Relaxed structures from a DFT study of C on O's site in a stack of amorphous HfO2 between Pt(111) electrodes

They can include metastable forms and reference structures, such as a clean host or a free molecule. Learned potentials proposed many of the starting structures, and made any amorphous part.

A periodic cell (CHf46O91Pt75), relaxed in r2SCAN:
213
Lattice="10.0476 0 0 0.3865 10.0402 0 -0.5314 -0.224 28.2501" pbc="T T T"
Pt 9.046 7.211 0.033
Pt 7.083 9.241 0.029
Pt 9.808 9.869 0.049
Pt 7.525 1.855 0.091
Pt 2.754 3.078 0.059
Pt 5.498 3.732 0.13
Pt 3.568 5.753 0.147
Pt 6.268 6.399 0.105
Pt 4.631 1.14 0.162
Pt 9.804 4.061 2.145
Pt 6.299 0.736 2.339
Pt 7.125 3.423 2.283
Pt 7.832 6.063 2.268
Pt 0.5 6.701 2.289
Pt 3.17 7.398 2.304
Pt 5.879 8.066 2.26
Pt 8.572 8.739 2.306
Pt 3.515 -0.017 2.361
Pt 9.036 1.359 2.375
Pt 1.61 1.993 2.377
Pt 4.316 2.675 2.419
Pt 2.401 4.676 2.363
Pt 5.103 5.357 2.403
Pt 1.235 9.357 2.367
Pt 8.653 2.954 4.549
Pt 5.544 9.609 4.522
Pt 7.869 0.227 4.592
Pt 3.208 1.565 4.649
Pt 5.971 2.259 4.56
Pt 1.245 3.623 4.613
Pt 3.948 4.227 4.616
Pt 6.691 4.928 4.556
Pt 9.379 5.597 4.554
Pt 2 6.273 4.587
Pt 4.725 6.94 4.561
Pt 7.427 7.588 4.57
Pt 10.113 8.267 4.615
Pt 2.772 8.937 4.627
Pt 0.505 0.924 4.676
Pt 4.801 1.075 6.802
Pt 7.519 1.786 6.827
Pt 5.544 3.758 6.784
Pt 8.224 4.495 6.84
Pt 3.577 5.808 6.794
Pt 6.292 6.469 6.828
Pt 4.429 8.514 6.774
Pt 7.154 9.158 6.836
Pt 2.051 0.465 6.939
Pt 0.109 2.527 6.927
Pt 2.784 3.153 6.893
Pt 9.02 7.193 6.857
Pt 1.657 7.864 6.893
Pt 0.848 5.174 6.954
Pt 9.839 9.848 6.967
Pt 4.378 2.615 9.036
Pt 5.269 5.325 9.041
Pt 3.36 7.351 9.006
Pt 6.319 0.666 9.111
Pt 7.922 6.11 9.144
Pt 3.65 0.03 9.225
Pt 9.001 1.396 9.23
Pt 1.656 2.073 9.216
Pt 7.078 3.324 9.165
Pt 2.428 4.785 9.171
Pt 0.531 6.818 9.214
Pt 6.025 8.047 9.175
Pt 9.718 4.075 9.325
Pt 8.626 8.753 9.385
Pt 1.201 9.477 9.644
C 2.966 8.785 10.318
O 5.197 4.825 11.07
O 2.737 5.139 11.204
O 9.182 4.236 11.377
Hf 3.751 3.24 11.539
O 3.14 8.392 11.552
Hf 4.684 6.752 11.715
Hf 8.697 0.985 11.806
Hf 7.07 4.21 11.877
O 9.591 6.813 11.992
O 6.918 0.106 12.091
O 3.602 1.143 12.068
Hf 7.763 8.048 12.127
Hf 0.996 8.192 12.11
O 5.664 8.449 12.144
Hf 0.853 4.995 12.194
O 6.743 6.218 12.361
O 7.752 2.455 12.683
O 2.105 3.273 12.708
O 5.329 3.147 12.792
O 9.463 9.245 12.857
O 0.059 1.74 13.077
O 1.857 6.641 13.089
Hf 5.129 0.265 13.174
Hf 2.03 1.329 13.498
O 4.473 6.587 13.674
O 1.849 9.257 13.678
O 7.28 4.395 14.034
O 0.095 4.554 14.017
O 7.686 7.877 14.156
Hf 8.84 2.914 14.417
O 3.936 1.674 14.466
O 4.37 9.215 14.498
Hf 6.454 6.225 14.647
Hf 2.951 7.672 14.61
O 6.293 0.893 14.771
Hf 5.53 2.971 14.877
Hf 9.34 8.993 15.142
O 8.918 1.038 15.32
O 0.426 7.334 15.276
O 1.754 1.456 15.436
O 5.045 4.728 15.594
Hf 0.695 5.463 15.794
O 2.621 5.875 15.791
O 7.292 2.958 16.087
O 9.751 3.5 16.219
O 5.453 7.131 16.184
Hf 3.695 0.314 16.252
O 7.787 6.088 16.273
O 3.068 8.405 16.515
O 7.985 8.992 16.598
O 4.906 2.021 16.722
Hf 6.953 0.932 16.829
O 0.497 9.464 16.777
Hf 0.403 1.511 16.948
Hf 4.163 5.826 17.21
Hf 8.195 4.471 17.416
O 5.688 9.625 17.395
O 2.156 0.567 17.74
O 0.208 5.388 17.746
Hf 6.782 7.701 17.663
O 8.667 1.391 17.896
O 3.291 4.193 18.122
O 6.066 4.472 18.113
Hf 1.712 8.541 18.062
O 0.973 2.792 18.564
Hf 4.783 2.891 18.566
O 2.507 6.588 18.6
O 5.066 6.973 18.731
O 6.52 1.659 18.873
O 7.789 6.257 18.905
O 8.37 3.819 19.272
O 4.073 1.178 19.367
Hf 1.495 4.715 19.35
O 0.311 8.031 19.548
O 7.378 8.672 19.46
Hf 2.098 1.421 19.691
O 2.78 9.003 19.717
O 0.23 0.523 19.817
Hf 8.606 1.871 19.912
Hf 5.769 0.169 20.134
Hf 6.658 4.783 20.162
Hf 3.73 7.224 20.314
O 5.03 3.637 20.432
Hf 8.713 7.361 20.444
O 2.471 3.184 20.617
O 0.151 5.466 20.835
O 2.659 5.577 21.031
O 7.471 0.783 21.169
O 5.059 8.668 21.214
Hf 1.216 9.13 21.218
O -0.099 2.621 21.3
O 5.14 5.968 21.305
O 7.404 3.292 21.401
O 2.243 0.663 21.65
O 7.697 5.882 21.558
O 5.078 1.164 21.77
Hf 3.804 4.04 22.041
O 0.021 7.746 22.104
O 2.617 7.866 22.09
Hf 9.057 4.285 22.225
O 7.752 8.373 22.196
Hf 6.185 7.222 22.475
O -0.016 0.177 22.741
Hf 1.379 6.212 22.73
Hf 3.842 -0.051 22.894
Hf 6.675 1.885 22.885
Hf 1.072 1.961 22.851
O 1.017 4.115 23.03
O 2.991 2.608 23.298
O 5.556 3.654 23.276
O 8.577 2.865 23.649
O 9.399 5.752 23.641
O 3.077 5.294 23.722
O 5.154 8.39 23.808
Hf 9.148 8.867 23.752
O 7.698 0.513 24.068
O 6.262 6.138 24.131
O 5.053 0.963 24.158
O 2.371 0.016 24.279
O 0.907 7.544 24.576
O 0.808 2.309 24.899
Hf 2.298 3.812 24.937
Hf 5.975 4.409 25.159
O 8.075 7.752 25.157
Hf 8.902 1.725 25.33
O -0.327 -0.136 25.438
O 6.808 2.473 25.513
Hf 9.332 6.144 25.566
Hf 5.831 7.714 25.574
Hf 1.913 8.961 25.632
O 4.191 3.32 25.722
Hf 5.208 1.427 26.022
O 7.889 4.781 25.982
O 0.962 4.988 25.977
O 3.808 8.234 26.17
O 6.298 9.552 26.317
O 5.312 5.927 26.394
Pt -0.427 2.196 28.058
Pt 7.813 4.307 28.074
Pt 0.458 4.893 28.096
Pt 1.476 0.241 28.193
Pt 1.082 7.62 28.165
Pt 3.745 8.247 28.225

A periodic cell (CHf46O91Pt75), relaxed in r2SCAN:
213
Lattice="10.0476 0 0 0.3865 10.0402 0 -0.5314 -0.224 28.2501" pbc="T T T"
Pt 9.136 7.221 0.044
Pt 7.159 9.262 0.045
Pt 7.599 1.873 0.055
Pt 2.849 3.106 0.067
Pt 5.589 3.768 0.137
Pt 6.345 6.442 0.108
Pt 9.885 9.877 0.06
Pt 4.73 1.185 0.176
Pt 3.632 5.784 0.154
Pt 9.915 4.139 2.115
Pt 7.228 3.478 2.275
Pt 7.929 6.117 2.278
Pt 0.588 6.77 2.33
Pt 3.273 7.474 2.317
Pt 5.985 8.134 2.269
Pt 8.674 8.792 2.337
Pt 3.626 0.066 2.39
Pt 6.403 0.801 2.361
Pt 9.131 1.419 2.353
Pt 1.708 2.066 2.361
Pt 2.51 4.758 2.376
Pt 5.204 5.422 2.409
Pt 1.34 9.425 2.378
Pt 4.417 2.758 2.454
Pt 8.766 3.041 4.514
Pt 7.987 0.315 4.619
Pt 6.077 2.337 4.586
Pt 1.361 3.716 4.585
Pt 6.802 5.005 4.566
Pt 9.497 5.685 4.593
Pt 2.119 6.379 4.611
Pt 4.854 7.042 4.56
Pt 7.557 7.671 4.596
Pt 2.897 9.029 4.648
Pt 5.662 9.688 4.564
Pt 0.621 1.011 4.661
Pt 3.321 1.664 4.668
Pt 4.057 4.352 4.669
Pt 10.238 8.36 4.652
Pt 7.627 1.883 6.836
Pt 5.655 3.852 6.817
Pt 8.352 4.603 6.834
Pt 3.729 5.933 6.824
Pt 6.452 6.578 6.828
Pt 4.558 8.591 6.824
Pt 2.184 0.554 6.939
Pt 4.908 1.142 6.857
Pt 0.237 2.619 6.865
Pt 2.924 3.254 6.899
Pt 9.163 7.286 6.934
Pt 1.79 7.973 6.935
Pt 7.29 9.249 6.888
Pt 1.014 5.284 6.959
Pt 9.972 9.933 6.984
Pt 4.53 2.678 9.079
Pt 7.207 3.458 9.127
Pt 5.396 5.458 9.094
Pt 3.457 7.402 9.056
Pt 6.425 0.745 9.157
Pt 9.121 1.494 9.193
Pt 1.804 2.183 9.157
Pt 9.888 4.189 9.2
Pt 2.583 4.856 9.205
Pt 8.022 6.188 9.237
Pt 6.134 8.133 9.224
Pt 3.711 -0.002 9.299
Pt 0.696 6.942 9.28
Pt 8.776 8.858 9.457
Pt 1.402 9.667 9.656
C 3.09 9.533 11.01
O 9.572 4.222 11.252
O 3.057 5.109 11.341
Hf 4.048 3.261 11.527
O 2.977 8.284 11.49
Hf 8.363 1.112 11.705
O 5.516 4.587 11.653
Hf 4.629 6.615 11.79
Hf 7.638 4.745 11.925
Hf 0.646 8.051 11.898
O 3.019 0.409 11.966
O 9.104 6.785 12.005
Hf 7.529 8.214 12.144
O 5.434 8.499 12.12
Hf 1.167 4.711 12.233
O 6.674 0.247 12.324
O 7.653 2.786 12.532
O 2.25 3.003 12.54
O 6.581 6.435 12.52
O 9.279 9.3 12.685
O -0.168 1.728 12.84
O 1.606 6.598 12.925
O 4.955 2.284 13.023
Hf 4.85 0.162 13.274
Hf 1.66 1.222 13.535
O 4.229 6.515 13.697
O 1.503 9.213 13.684
O 0.243 4.416 13.965
O 7.666 4.735 13.998
O 7.567 7.985 14.217
Hf 8.791 2.86 14.395
Hf 2.613 7.58 14.508
O 4.075 8.986 14.49
O 3.353 1.382 14.722
Hf 6.417 6.229 14.689
Hf 5.082 2.805 15.047
O 5.697 0.463 15.101
O 0.853 2.081 15.113
Hf 9.235 8.965 15.055
O 8.544 0.922 15.181
O 0.375 7.303 15.234
O 5.011 4.728 15.547
O 6.972 2.74 15.684
O 2.433 5.73 15.686
Hf 0.498 5.41 15.757
O 9.366 3.655 16.22
O 5.457 7.214 16.201
Hf 3.872 -0.074 16.311
O 7.746 6.132 16.369
O 3.032 8.092 16.589
O 0.508 9.517 16.65
O 8.011 8.977 16.683
Hf 6.922 0.9 16.817
O 4.71 1.931 16.833
Hf 0.386 1.526 16.924
Hf 3.959 6.055 17.089
O 2.202 0.534 17.519
Hf 8.192 4.558 17.6
Hf 6.815 7.647 17.723
O 5.743 9.538 17.675
O 8.639 1.573 17.797
O 0.211 5.387 17.778
O 3.383 4.35 18.11
Hf 1.602 8.55 18.051
O 6.222 4.271 18.213
O 1.101 2.792 18.412
Hf 4.735 2.927 18.622
O 2.424 6.607 18.636
O 5.03 6.918 18.689
O 6.534 1.626 18.867
O 7.784 6.204 18.986
Hf 1.549 4.71 19.314
O 4.075 1.155 19.379
O 8.526 3.838 19.438
O 0.271 8.017 19.548
O 7.401 8.585 19.542
O 0.232 0.475 19.623
Hf 2.117 1.379 19.611
O 2.767 9.013 19.633
Hf 8.608 1.827 19.892
Hf 5.784 0.121 20.089
Hf 6.674 4.711 20.256
Hf 3.738 7.203 20.278
O 2.545 3.157 20.477
O 5.058 3.574 20.5
Hf 8.722 7.309 20.526
O 0.223 5.47 20.86
O 2.715 5.534 21.026
O 7.503 0.723 21.145
O -0.011 2.531 21.224
O 5.19 5.972 21.239
O 5.034 8.654 21.195
Hf 1.211 9.111 21.177
O 7.436 3.212 21.454
O 2.215 0.647 21.589
O 7.734 5.816 21.626
O 5.129 1.119 21.768
O 2.599 7.846 22.023
Hf 3.78 3.967 22.052
O 0.042 7.717 22.119
Hf 9.144 4.212 22.155
O 7.762 8.326 22.234
Hf 6.168 7.215 22.465
O -0.036 0.129 22.69
Hf 1.413 6.173 22.707
Hf 3.837 -0.04 22.87
Hf 6.693 1.834 22.906
Hf 1.047 1.887 22.883
O 1.108 4.043 22.959
O 3.009 2.506 23.271
O 5.561 3.635 23.259
O 8.774 2.721 23.578
O 9.48 5.646 23.63
O 3.113 5.245 23.717
O 5.136 8.384 23.788
Hf 9.168 8.827 23.767
O 7.71 0.457 24.088
O 6.238 6.139 24.121
O 2.321 -0.022 24.215
O 5.043 0.926 24.176
O 0.931 7.513 24.579
O 0.871 2.277 24.947
Hf 2.338 3.76 24.943
Hf 5.979 4.408 25.138
O 8.116 7.687 25.154
Hf 8.94 1.696 25.338
O -0.295 -0.159 25.432
O 6.854 2.478 25.365
Hf 9.374 6.088 25.546
Hf 5.834 7.716 25.564
Hf 1.938 8.935 25.626
O 4.229 3.289 25.716
O 7.908 4.754 25.949
Hf 5.302 1.408 26.025
O 1.038 4.973 25.971
O 3.849 8.265 26.166
O 6.375 9.528 26.317
O 5.357 5.934 26.406
Pt -0.35 2.205 28.042
Pt 7.87 4.31 28.059
Pt 0.513 4.876 28.074
Pt 1.565 0.261 28.204
Pt 1.165 7.628 28.189
Pt 3.821 8.279 28.236

A periodic cell (CHf46O91Pt75), relaxed in r2SCAN:
213
Lattice="10.0476 0 0 0.3865 10.0402 0 -0.5314 -0.224 28.2501" pbc="T T T"
Pt 2.714 3.121 0.004
Pt 8.999 7.313 0.046
Pt 7.034 9.312 0.039
Pt 9.763 9.928 0.022
Pt 4.548 1.166 0.129
Pt 5.363 3.771 0.106
Pt 3.544 5.831 0.144
Pt 6.233 6.4 0.089
Pt 7.014 3.507 2.248
Pt 9.732 4.135 2.178
Pt 6.203 0.828 2.283
Pt 8.909 1.463 2.253
Pt 1.514 2.059 2.34
Pt 7.768 6.138 2.289
Pt 0.43 6.775 2.325
Pt 3.097 7.468 2.341
Pt 5.808 8.132 2.254
Pt 8.495 8.826 2.307
Pt 3.435 0.05 2.355
Pt 4.216 2.753 2.401
Pt 2.33 4.752 2.358
Pt 5.033 5.441 2.407
Pt 1.149 9.43 2.373
Pt 7.74 0.32 4.535
Pt 5.833 2.346 4.526
Pt 8.531 3.031 4.494
Pt 5.414 9.688 4.511
Pt 0.355 1.011 4.604
Pt 3.065 1.663 4.61
Pt 1.137 3.719 4.585
Pt 3.831 4.346 4.62
Pt 6.592 5.006 4.558
Pt 9.284 5.683 4.588
Pt 1.899 6.364 4.645
Pt 4.619 7.028 4.596
Pt 7.325 7.665 4.569
Pt 10.001 8.345 4.643
Pt 2.636 9.013 4.663
Pt 4.654 1.197 6.755
Pt 7.382 1.892 6.759
Pt 5.412 3.88 6.769
Pt 8.102 4.582 6.829
Pt 6.148 6.566 6.838
Pt 4.239 8.594 6.823
Pt 6.986 9.257 6.789
Pt 1.899 0.542 6.897
Pt -0.014 2.601 6.86
Pt 2.649 3.24 6.866
Pt 3.446 5.917 6.877
Pt 8.874 7.278 6.889
Pt 9.689 9.944 6.927
Pt 0.719 5.264 6.985
Pt 1.474 7.929 7.009
Pt 6.211 0.791 9.043
Pt 4.255 2.761 9.014
Pt 3.592 0.207 9.136
Pt 6.94 3.422 9.125
Pt 5.102 5.399 9.112
Pt 7.729 6.19 9.133
Pt 5.818 8.134 9.136
Pt 8.821 1.527 9.182
Pt 1.507 2.11 9.176
Pt 2.264 4.809 9.165
Pt 3.152 7.377 9.181
Pt 9.577 4.175 9.261
Pt 8.403 8.865 9.297
Pt 0.34 6.967 9.356
C 2.684 9.089 9.827
Pt 0.884 9.652 9.754
O 5.114 4.804 11.19
O 2.572 4.975 11.182
O 9.154 4.248 11.311
O 9.907 6.787 11.514
Hf 3.726 3.184 11.588
Hf 4.802 6.837 11.713
Hf 8.826 0.922 11.804
Hf 7.047 4.144 11.852
O 7.05 0.098 12.122
O 3.557 1.07 12.06
Hf 7.874 8.038 12.09
Hf 0.806 4.908 12.233
O 3.261 7.95 12.243
Hf 1.276 8.125 12.162
O 5.839 8.46 12.175
O 6.959 6.172 12.271
O 7.892 2.452 12.618
O 5.39 2.892 12.723
O 9.585 9.112 12.8
O 2.152 3.235 12.859
Hf 5.211 0.326 13.135
O 0.121 1.657 13.129
O 1.58 6.477 13.399
Hf 2.07 1.255 13.554
O 4.688 6.392 13.69
O 1.781 9.18 13.895
O 7.151 4.291 14.022
O -0.068 4.486 14.01
O 7.857 7.757 14.113
O 3.992 1.626 14.465
Hf 8.79 2.826 14.455
Hf 3.173 7.579 14.493
O 4.506 9.206 14.472
Hf 6.573 6.187 14.638
O 6.403 0.923 14.732
Hf 5.556 2.938 14.884
Hf 9.478 8.921 15.116
O 8.97 0.983 15.359
O 1.869 1.399 15.497
O 0.27 7.215 15.624
O 5.02 4.61 15.706
Hf 0.779 5.381 15.723
O 2.697 5.868 15.767
O 7.354 2.93 16.114
Hf 3.739 0.251 16.239
O 9.837 3.419 16.21
O 5.504 7.071 16.159
O 7.799 5.998 16.298
O 3.149 8.36 16.444
O 8.033 8.937 16.536
O 4.988 1.923 16.707
Hf 7.038 0.868 16.811
O 0.555 9.446 16.79
Hf 0.464 1.47 16.959
Hf 4.189 5.791 17.198
Hf 8.303 4.422 17.44
O 5.764 9.562 17.438
Hf 6.851 7.647 17.638
O 0.298 5.276 17.733
O 2.2 0.486 17.753
O 8.735 1.331 17.922
Hf 1.783 8.457 17.988
O 6.17 4.416 18.137
O 3.329 4.136 18.171
Hf 4.877 2.867 18.503
O 1.038 2.726 18.604
O 2.557 6.533 18.587
O 5.136 6.904 18.736
O 6.591 1.625 18.867
O 7.871 6.216 18.906
O 4.137 1.168 19.321
O 8.452 3.786 19.305
Hf 1.511 4.659 19.34
O 7.437 8.622 19.446
O 0.363 8.023 19.526
Hf 2.184 1.34 19.685
O 2.827 8.939 19.683
O 0.284 0.559 19.937
Hf 8.632 1.844 19.923
Hf 5.793 0.107 20.064
Hf 6.677 4.765 20.153
Hf 3.78 7.162 20.299
O 5.016 3.61 20.396
Hf 8.776 7.331 20.432
O 2.363 3.053 20.795
O 0.181 5.429 20.875
O 2.703 5.502 20.992
O 7.474 0.729 21.133
O 5.117 8.607 21.209
Hf 1.286 9.076 21.206
O 5.182 5.916 21.326
O 7.385 3.282 21.39
O -0.272 2.554 21.532
O 7.737 5.861 21.558
O 2.363 0.556 21.651
O 5.075 1.11 21.712
Hf 3.846 4.001 22.04
O 0.063 7.729 22.098
O 2.668 7.787 22.072
O 7.802 8.359 22.219
Hf 9.003 4.28 22.348
Hf 6.249 7.182 22.478
Hf 1.393 6.159 22.676
O 0.133 0.115 22.777
Hf 1.202 1.937 22.762
Hf 6.682 1.85 22.768
Hf 3.929 -0.116 22.893
O 1.002 4.099 23.057
O 5.534 3.591 23.267
O 3.049 2.602 23.356
O 3.08 5.276 23.701
O 9.439 5.788 23.674
Hf 9.214 8.883 23.74
O 5.203 8.318 23.824
O 8.093 3.197 23.926
O 7.843 0.635 23.976
O 5.202 0.933 24.109
O 6.349 6.06 24.118
O 2.528 0.038 24.36
O 0.917 7.587 24.595
O 0.734 2.327 24.774
Hf 2.332 3.822 24.92
Hf 6.184 4.302 25.099
O 8.094 7.778 25.154
Hf 8.923 1.756 25.351
O -0.309 -0.114 25.463
Hf 9.409 6.203 25.593
Hf 5.888 7.641 25.586
Hf 1.956 8.978 25.646
O 4.283 3.317 25.704
Hf 5.076 1.353 25.995
O 6.845 2.271 26.032
O 1.003 4.997 25.977
O 7.997 4.798 26.066
O 3.814 8.149 26.178
O 6.26 9.514 26.312
O 5.441 5.821 26.363
Pt -0.416 2.271 28.041
Pt 7.871 4.457 28.133
Pt 0.479 4.956 28.116
Pt 1.428 0.276 28.178
Pt 6.987 1.823 28.221
Pt 1.041 7.67 28.181
Pt 3.725 8.268 28.227

A periodic cell (CHf46O91Pt75), relaxed in r2SCAN:
213
Lattice="10.0476 0 0 0.3865 10.0402 0 -0.5314 -0.224 28.2501" pbc="T T T"
Pt 9.14 7.182 0.036
Pt 7.168 9.223 0.023
Pt 9.895 9.845 0.044
Pt 7.618 1.834 0.052
Pt 2.857 3.07 0.064
Pt 5.608 3.727 0.121
Pt 6.36 6.396 0.106
Pt 4.74 1.14 0.155
Pt 3.654 5.742 0.157
Pt 9.914 4.065 2.105
Pt 6.406 0.731 2.338
Pt 9.138 1.346 2.348
Pt 7.232 3.413 2.27
Pt 7.932 6.051 2.276
Pt 0.604 6.692 2.297
Pt 3.286 7.394 2.314
Pt 5.985 8.057 2.272
Pt 8.668 8.721 2.312
Pt 1.345 9.345 2.347
Pt 3.634 -0.016 2.357
Pt 1.716 1.984 2.357
Pt 4.427 2.674 2.427
Pt 2.515 4.672 2.371
Pt 5.209 5.349 2.42
Pt 8.773 2.944 4.511
Pt 5.659 9.602 4.538
Pt 7.973 0.215 4.584
Pt 0.623 0.901 4.643
Pt 6.084 2.257 4.571
Pt 1.37 3.602 4.584
Pt 6.804 4.916 4.576
Pt 9.507 5.578 4.559
Pt 2.143 6.258 4.599
Pt 4.856 6.927 4.6
Pt 7.542 7.565 4.602
Pt 10.238 8.244 4.597
Pt 2.909 8.926 4.61
Pt 3.325 1.561 4.652
Pt 4.071 4.218 4.655
Pt 4.918 1.067 6.833
Pt 7.635 1.755 6.808
Pt 5.657 3.744 6.839
Pt 8.362 4.479 6.815
Pt 4.567 8.495 6.814
Pt 2.19 0.433 6.907
Pt 0.248 2.498 6.871
Pt 2.937 3.135 6.918
Pt 1.026 5.148 6.931
Pt 3.733 5.789 6.859
Pt 6.416 6.432 6.904
Pt 9.167 7.156 6.876
Pt 1.815 7.824 6.88
Pt 7.262 9.118 6.858
Pt 9.948 9.801 6.902
Pt 6.429 0.609 9.139
Pt 4.517 2.559 9.139
Pt 7.242 3.272 9.097
Pt 3.523 7.32 9.072
Pt 9.15 1.344 9.167
Pt 1.806 2.04 9.168
Pt 9.909 4.044 9.199
Pt 2.629 4.741 9.24
Pt 5.437 5.255 9.215
Pt 8.043 6.049 9.184
Pt 0.663 6.731 9.241
Pt 3.758 -0.027 9.293
Pt 6.167 7.998 9.274
Pt 8.751 8.707 9.376
Pt 1.33 9.406 9.361
C 2.933 8.746 10.343
O 9.541 4.259 11.229
O 5.511 4.649 11.342
O 3.038 5.099 11.354
O 2.869 8.384 11.562
Hf 8.384 1.2 11.682
Hf 3.95 3.14 11.683
Hf 4.561 6.675 11.786
Hf 7.619 4.81 11.932
Hf 0.552 8.107 11.872
O 9.002 6.826 11.984
O 3.358 1.091 12.119
Hf 7.426 8.289 12.127
O 6.625 0.356 12.215
Hf 1.118 4.813 12.236
O 5.358 8.584 12.18
O 7.696 2.856 12.52
O 6.485 6.467 12.516
O 9.195 9.365 12.598
O 2.195 3.202 12.729
O -0.104 1.752 12.778
O 1.525 6.685 12.917
Hf 4.847 0.333 13.245
O 5.129 2.629 13.205
Hf 1.764 1.263 13.523
O 1.4 9.271 13.61
O 4.136 6.649 13.692
O 0.151 4.524 13.958
O 7.581 4.782 13.993
O 7.521 8.072 14.184
Hf 8.822 2.911 14.377
O 3.891 9.261 14.43
Hf 2.526 7.71 14.506
Hf 6.373 6.325 14.683
O 3.337 1.65 14.892
Hf 9.187 9.067 15.048
O 5.663 0.61 15.142
O 8.434 1.013 15.119
O 0.795 2.107 15.058
Hf 5.058 2.949 15.193
O 0.322 7.398 15.228
O 4.978 4.897 15.588
O 2.369 5.838 15.671
Hf 0.439 5.5 15.768
O 6.986 2.939 15.924
O 9.393 3.675 16.226
O 5.432 7.37 16.162
Hf 3.857 0.065 16.321
O 7.701 6.171 16.343
O 3.005 8.193 16.564
O 0.502 9.617 16.599
O 7.992 9.038 16.675
Hf 6.878 0.978 16.872
Hf 0.382 1.629 16.905
O 4.735 1.992 16.968
Hf 3.92 6.168 17.053
O 2.176 0.613 17.537
Hf 8.007 4.495 17.477
Hf 6.796 7.701 17.711
O 5.739 9.604 17.704
O 8.643 1.559 17.793
O 0.179 5.444 17.763
Hf 1.566 8.634 18.033
O 3.327 4.445 18.054
O 6.086 4.324 18.245
O 1.075 2.846 18.422
O 2.39 6.688 18.612
Hf 4.582 3.004 18.74
O 4.993 7.007 18.652
O 6.534 1.682 18.913
O 7.73 6.212 18.954
Hf 1.506 4.782 19.245
O 8.463 3.836 19.32
O 4.046 1.146 19.408
O 0.249 8.048 19.526
O 7.403 8.609 19.527
O 0.217 0.486 19.615
Hf 2.085 1.407 19.618
O 2.741 9.053 19.626
Hf 8.604 1.856 19.878
Hf 5.78 0.146 20.058
Hf 6.71 4.707 20.233
O 2.687 3.214 20.332
Hf 3.722 7.242 20.252
Hf 8.711 7.308 20.485
O 5.141 3.545 20.584
O 0.195 5.483 20.823
O 2.689 5.575 21.014
O 7.519 0.736 21.144
O 0.06 2.57 21.176
O 5.177 5.983 21.196
O 5.029 8.663 21.181
Hf 1.193 9.132 21.164
O 7.517 3.218 21.439
O 2.204 0.679 21.588
O 7.736 5.822 21.617
O 5.142 1.105 21.768
Hf 3.797 4.014 22.034
O 2.6 7.89 22.021
O 0.037 7.724 22.095
Hf 9.179 4.239 22.155
O 7.754 8.326 22.22
Hf 6.159 7.214 22.436
O -0.038 0.141 22.688
Hf 1.429 6.208 22.698
Hf 3.836 -0.046 22.845
Hf 6.709 1.832 22.867
Hf 1.04 1.903 22.886
O 1.133 4.075 22.939
O 3.016 2.545 23.236
O 5.589 3.644 23.249
O 8.846 2.698 23.551
O 9.49 5.661 23.627
O 3.134 5.281 23.708
Hf 9.158 8.83 23.743
O 5.133 8.381 23.772
O 7.709 0.464 24.073
O 6.248 6.145 24.104
O 2.33 -0.003 24.208
O 5.037 0.927 24.164
O 0.944 7.52 24.559
Hf 2.363 3.78 24.923
O 0.9 2.296 24.954
Hf 6.004 4.409 25.121
O 8.128 7.692 25.148
Hf 8.957 1.698 25.323
O -0.289 -0.154 25.417
O 6.88 2.48 25.352
Hf 9.393 6.1 25.542
Hf 5.839 7.712 25.543
Hf 1.947 8.943 25.605
O 4.249 3.295 25.701
O 7.936 4.75 25.935
Hf 5.32 1.41 25.998
O 1.056 4.978 25.967
O 3.848 8.239 26.155
O 6.372 9.522 26.305
O 5.383 5.928 26.398
Pt -0.333 2.174 28.04
Pt 7.888 4.277 28.039
Pt 0.534 4.859 28.072
Pt 1.574 0.225 28.188
Pt 1.174 7.598 28.167
Pt 3.831 8.242 28.22
